Relaxed surfaces of CsAs15Zn4Ba7Ni9Ru3Ge (Pmm2)

Miller indices refer to the conventional cell with roughly a = 4.1 Å, b = 4.1 Å, c = 51.5 Å. A slab's termination, or an adsorbate's site, needn't be the most stable one. Unless it was free, the lattice is the bulk crystal's, which may come from another functional.

A (001) slab with H added as an adsorbate (30 As, 14 Ba, 2 Cs, 2 Ge, 1 H, 18 Ni, 6 Ru and 8 Zn atoms, net moment 1.1 μB), relaxed in r2SCAN with the first 77 atoms held:
81
Lattice="5.7791 0 0 0.0003 5.7791 0 0 0 67.8212" pbc="T T F"
Cs 0 0 7.324
As 2.89 0 9.299
As 0 2.89 9.299
Zn 1.445 1.445 10.728
Zn 4.334 1.445 10.728
Zn 1.445 4.334 10.728
Zn 4.335 4.334 10.728
As 0 0 12.34
As 2.89 2.89 12.34
Ba 2.89 0 14.002
Ba 0 2.89 14.002
As 0 0 16.018
As 2.89 2.89 16.018
Ni 1.445 1.445 17.132
Ni 4.334 1.445 17.132
Ni 1.445 4.334 17.132
Ni 4.335 4.334 17.132
As 2.89 0 18.27
As 0 2.89 18.27
Ba 0 0 20.158
Ba 2.89 2.89 20.158
As 2.89 0 22.012
As 0 2.89 22.012
Ni 1.445 1.445 23.158
Ni 4.334 1.445 23.158
Ni 1.445 4.334 23.158
Ni 4.335 4.334 23.158
As 0 0 24.293
As 2.89 2.89 24.293
Ba 2.89 0 26.154
Ba 0 2.89 26.154
As 0 0 28.082
As 2.89 2.89 28.082
Ru 1.445 1.445 29.364
Ru 4.334 1.445 29.36
Ru 1.445 4.334 29.36
Ru 4.335 4.334 29.364
As 2.89 0 30.64
As 0 2.89 30.64
Ba 0 0 32.518
Ba 2.89 2.89 32.518
As 2.89 0 34.448
As 0 2.89 34.448
Ni 1.445 1.445 35.71
Ru 4.334 1.445 35.711
Ru 1.445 4.334 35.711
Ni 4.335 4.334 35.71
As 0 0 36.983
As 2.89 2.89 36.983
Ba 2.89 0 38.923
Ba 0 2.89 38.923
As 0 0 40.757
As 2.89 2.89 40.757
Ni 1.445 1.445 41.897
Ni 4.334 1.445 41.902
Ni 1.445 4.334 41.902
Ni 4.335 4.334 41.897
As 2.89 0 43.041
As 0 2.89 43.041
Ba 0 0 44.894
Ba 2.89 2.89 44.894
As 2.89 0 46.783
As 0 2.89 46.783
Ni 1.445 1.445 47.924
Ni 4.334 1.445 47.924
Ni 1.445 4.334 47.924
Ni 4.335 4.334 47.924
As 0 0 49.042
As 2.89 2.89 49.042
Ba 2.89 0 51.031
Ba 0 2.89 51.031
As 0 0 52.695
As 2.89 2.89 52.695
Zn 1.445 1.445 54.316
Zn 4.334 1.445 54.316
Zn 1.445 4.334 54.316
Zn 4.335 4.334 54.316
Ge 0 2.89 55.656
Ge 2.89 0 55.875
H 0 2.89 57.217
Cs 2.89 2.89 57.864

A (001) slab with CO added as an adsorbate (30 As, 14 Ba, 1 C, 2 Cs, 2 Ge, 18 Ni, 1 O, 6 Ru and 8 Zn atoms, net moment 1.1 μB), relaxed in r2SCAN with the first 77 atoms held:
82
Lattice="5.7791 0 0 0.0003 5.7791 0 0 0 67.8212" pbc="T T F"
Cs 2.89 2.89 7.309
Ge 2.89 0 9.396
Ge 0 2.89 9.396
Zn 1.445 1.445 11.005
Zn 4.334 1.445 11.005
Zn 1.445 4.334 11.005
Zn 4.335 4.334 11.005
As 0 0 12.626
As 2.89 2.89 12.626
Ba 2.89 0 14.29
Ba 0 2.89 14.29
As 0 0 16.279
As 2.89 2.89 16.279
Ni 1.445 1.445 17.397
Ni 4.334 1.445 17.397
Ni 1.445 4.334 17.397
Ni 4.335 4.334 17.397
As 2.89 0 18.538
As 0 2.89 18.538
Ba 0 0 20.427
Ba 2.89 2.89 20.427
As 2.89 0 22.28
As 0 2.89 22.28
Ni 1.445 1.445 23.425
Ni 4.334 1.445 23.419
Ni 1.445 4.334 23.419
Ni 4.335 4.334 23.425
As 0 0 24.564
As 2.89 2.89 24.564
Ba 2.89 0 26.398
Ba 0 2.89 26.398
As 0 0 28.338
As 2.89 2.89 28.338
Ni 1.445 1.445 29.612
Ru 4.334 1.445 29.611
Ru 1.445 4.334 29.611
Ni 4.335 4.334 29.612
As 2.89 0 30.873
As 0 2.89 30.873
Ba 0 0 32.803
Ba 2.89 2.89 32.803
As 2.89 0 34.681
As 0 2.89 34.681
Ru 1.445 1.445 35.958
Ru 4.334 1.445 35.961
Ru 1.445 4.334 35.961
Ru 4.335 4.334 35.958
As 0 0 37.239
As 2.89 2.89 37.239
Ba 2.89 0 39.167
Ba 0 2.89 39.167
As 0 0 41.028
As 2.89 2.89 41.028
Ni 1.445 1.445 42.163
Ni 4.334 1.445 42.163
Ni 1.445 4.334 42.163
Ni 4.335 4.334 42.163
As 2.89 0 43.309
As 0 2.89 43.309
Ba 0 0 45.163
Ba 2.89 2.89 45.163
As 2.89 0 47.051
As 0 2.89 47.051
Ni 1.445 1.445 48.189
Ni 4.334 1.445 48.189
Ni 1.445 4.334 48.189
Ni 4.335 4.334 48.189
As 0 0 49.303
As 2.89 2.89 49.303
Ba 2.89 0 51.319
Ba 0 2.89 51.319
As 0 0 52.982
As 2.89 2.89 52.982
Zn 1.445 1.445 54.593
Zn 4.334 1.445 54.593
Zn 1.445 4.334 54.593
Zn 4.335 4.334 54.593
As 2.897 0.008 56.022
As 5.771 2.882 56.022
Cs 0.049 5.73 58.056
C 3.48 2.312 58.724
O 2.684 3.116 58.763

A (001) slab with CO added as an adsorbate (30 As, 14 Ba, 1 C, 2 Cs, 2 Ge, 18 Ni, 1 O, 6 Ru and 8 Zn atoms, net moment 1.1 μB), relaxed in r2SCAN with the first 77 atoms held:
82
Lattice="5.7791 0 0 0.0003 5.7791 0 0 0 67.8212" pbc="T T F"
Cs 2.89 2.89 7.309
Ge 2.89 0 9.396
Ge 0 2.89 9.396
Zn 1.445 1.445 11.005
Zn 4.334 1.445 11.005
Zn 1.445 4.334 11.005
Zn 4.335 4.334 11.005
As 0 0 12.626
As 2.89 2.89 12.626
Ba 2.89 0 14.29
Ba 0 2.89 14.29
As 0 0 16.279
As 2.89 2.89 16.279
Ni 1.445 1.445 17.397
Ni 4.334 1.445 17.397
Ni 1.445 4.334 17.397
Ni 4.335 4.334 17.397
As 2.89 0 18.538
As 0 2.89 18.538
Ba 0 0 20.427
Ba 2.89 2.89 20.427
As 2.89 0 22.28
As 0 2.89 22.28
Ni 1.445 1.445 23.425
Ni 4.334 1.445 23.419
Ni 1.445 4.334 23.419
Ni 4.335 4.334 23.425
As 0 0 24.564
As 2.89 2.89 24.564
Ba 2.89 0 26.398
Ba 0 2.89 26.398
As 0 0 28.338
As 2.89 2.89 28.338
Ni 1.445 1.445 29.612
Ru 4.334 1.445 29.611
Ru 1.445 4.334 29.611
Ni 4.335 4.334 29.612
As 2.89 0 30.873
As 0 2.89 30.873
Ba 0 0 32.803
Ba 2.89 2.89 32.803
As 2.89 0 34.681
As 0 2.89 34.681
Ru 1.445 1.445 35.958
Ru 4.334 1.445 35.961
Ru 1.445 4.334 35.961
Ru 4.335 4.334 35.958
As 0 0 37.239
As 2.89 2.89 37.239
Ba 2.89 0 39.167
Ba 0 2.89 39.167
As 0 0 41.028
As 2.89 2.89 41.028
Ni 1.445 1.445 42.163
Ni 4.334 1.445 42.163
Ni 1.445 4.334 42.163
Ni 4.335 4.334 42.163
As 2.89 0 43.309
As 0 2.89 43.309
Ba 0 0 45.163
Ba 2.89 2.89 45.163
As 2.89 0 47.051
As 0 2.89 47.051
Ni 1.445 1.445 48.189
Ni 4.334 1.445 48.189
Ni 1.445 4.334 48.189
Ni 4.335 4.334 48.189
As 0 0 49.303
As 2.89 2.89 49.303
Ba 2.89 0 51.319
Ba 0 2.89 51.319
As 0 0 52.982
As 2.89 2.89 52.982
Zn 1.445 1.445 54.593
Zn 4.334 1.445 54.593
Zn 1.445 4.334 54.593
Zn 4.335 4.334 54.593
As 2.889 0 56.022
As 0 2.89 56.022
Cs 0 0 58.039
C 4.712 4.737 61.513
O 4.183 4.227 62.369

A (001) slab with CO added as an adsorbate (30 As, 14 Ba, 1 C, 2 Cs, 2 Ge, 18 Ni, 1 O, 6 Ru and 8 Zn atoms, net moment 1.1 μB), relaxed in r2SCAN with the first 77 atoms held:
82
Lattice="5.7791 0 0 0.0003 5.7791 0 0 0 67.8212" pbc="T T F"
Cs 0 0 7.324
As 2.89 0 9.299
As 0 2.89 9.299
Zn 1.445 1.445 10.728
Zn 4.334 1.445 10.728
Zn 1.445 4.334 10.728
Zn 4.335 4.334 10.728
As 0 0 12.34
As 2.89 2.89 12.34
Ba 2.89 0 14.002
Ba 0 2.89 14.002
As 0 0 16.018
As 2.89 2.89 16.018
Ni 1.445 1.445 17.132
Ni 4.334 1.445 17.132
Ni 1.445 4.334 17.132
Ni 4.335 4.334 17.132
As 2.89 0 18.27
As 0 2.89 18.27
Ba 0 0 20.158
Ba 2.89 2.89 20.158
As 2.89 0 22.012
As 0 2.89 22.012
Ni 1.445 1.445 23.158
Ni 4.334 1.445 23.158
Ni 1.445 4.334 23.158
Ni 4.335 4.334 23.158
As 0 0 24.293
As 2.89 2.89 24.293
Ba 2.89 0 26.154
Ba 0 2.89 26.154
As 0 0 28.082
As 2.89 2.89 28.082
Ru 1.445 1.445 29.364
Ru 4.334 1.445 29.36
Ru 1.445 4.334 29.36
Ru 4.335 4.334 29.364
As 2.89 0 30.64
As 0 2.89 30.64
Ba 0 0 32.518
Ba 2.89 2.89 32.518
As 2.89 0 34.448
As 0 2.89 34.448
Ni 1.445 1.445 35.71
Ru 4.334 1.445 35.711
Ru 1.445 4.334 35.711
Ni 4.335 4.334 35.71
As 0 0 36.983
As 2.89 2.89 36.983
Ba 2.89 0 38.923
Ba 0 2.89 38.923
As 0 0 40.757
As 2.89 2.89 40.757
Ni 1.445 1.445 41.897
Ni 4.334 1.445 41.902
Ni 1.445 4.334 41.902
Ni 4.335 4.334 41.897
As 2.89 0 43.041
As 0 2.89 43.041
Ba 0 0 44.894
Ba 2.89 2.89 44.894
As 2.89 0 46.783
As 0 2.89 46.783
Ni 1.445 1.445 47.924
Ni 4.334 1.445 47.924
Ni 1.445 4.334 47.924
Ni 4.335 4.334 47.924
As 0 0 49.042
As 2.89 2.89 49.042
Ba 2.89 0 51.031
Ba 0 2.89 51.031
As 0 0 52.695
As 2.89 2.89 52.695
Zn 1.445 1.445 54.316
Zn 4.334 1.445 54.316
Zn 1.445 4.334 54.316
Zn 4.335 4.334 54.316
Ge 5.756 2.913 55.935
Ge 2.911 5.755 55.935
Cs 2.815 2.812 58.105
C 5.099 5.178 58.718
O 0.105 0.214 58.818

A (001) slab (30 As, 14 Ba, 2 Cs, 2 Ge, 18 Ni, 6 Ru and 8 Zn atoms, net moment 1.1 μB), relaxed in r2SCAN with the first 77 atoms held:
80
Lattice="5.7791 0 0 0.0003 5.7791 0 0 0 67.8212" pbc="T T F"
Cs 0 0 7.324
As 2.89 0 9.299
As 0 2.89 9.299
Zn 1.445 1.445 10.728
Zn 4.334 1.445 10.728
Zn 1.445 4.334 10.728
Zn 4.335 4.334 10.728
As 0 0 12.34
As 2.89 2.89 12.34
Ba 2.89 0 14.002
Ba 0 2.89 14.002
As 0 0 16.018
As 2.89 2.89 16.018
Ni 1.445 1.445 17.132
Ni 4.334 1.445 17.132
Ni 1.445 4.334 17.132
Ni 4.335 4.334 17.132
As 2.89 0 18.27
As 0 2.89 18.27
Ba 0 0 20.158
Ba 2.89 2.89 20.158
As 2.89 0 22.012
As 0 2.89 22.012
Ni 1.445 1.445 23.158
Ni 4.334 1.445 23.158
Ni 1.445 4.334 23.158
Ni 4.335 4.334 23.158
As 0 0 24.293
As 2.89 2.89 24.293
Ba 2.89 0 26.154
Ba 0 2.89 26.154
As 0 0 28.082
As 2.89 2.89 28.082
Ru 1.445 1.445 29.364
Ru 4.334 1.445 29.36
Ru 1.445 4.334 29.36
Ru 4.335 4.334 29.364
As 2.89 0 30.64
As 0 2.89 30.64
Ba 0 0 32.518
Ba 2.89 2.89 32.518
As 2.89 0 34.448
As 0 2.89 34.448
Ni 1.445 1.445 35.71
Ru 4.334 1.445 35.711
Ru 1.445 4.334 35.711
Ni 4.335 4.334 35.71
As 0 0 36.983
As 2.89 2.89 36.983
Ba 2.89 0 38.923
Ba 0 2.89 38.923
As 0 0 40.757
As 2.89 2.89 40.757
Ni 1.445 1.445 41.897
Ni 4.334 1.445 41.902
Ni 1.445 4.334 41.902
Ni 4.335 4.334 41.897
As 2.89 0 43.041
As 0 2.89 43.041
Ba 0 0 44.894
Ba 2.89 2.89 44.894
As 2.89 0 46.783
As 0 2.89 46.783
Ni 1.445 1.445 47.924
Ni 4.334 1.445 47.924
Ni 1.445 4.334 47.924
Ni 4.335 4.334 47.924
As 0 0 49.042
As 2.89 2.89 49.042
Ba 2.89 0 51.031
Ba 0 2.89 51.031
As 0 0 52.695
As 2.89 2.89 52.695
Zn 1.445 1.445 54.316
Zn 4.334 1.445 54.316
Zn 1.445 4.334 54.316
Zn 4.335 4.334 54.316
Ge 5.775 2.897 55.94
Ge 2.897 5.774 55.941
Cs 2.878 2.878 58.046
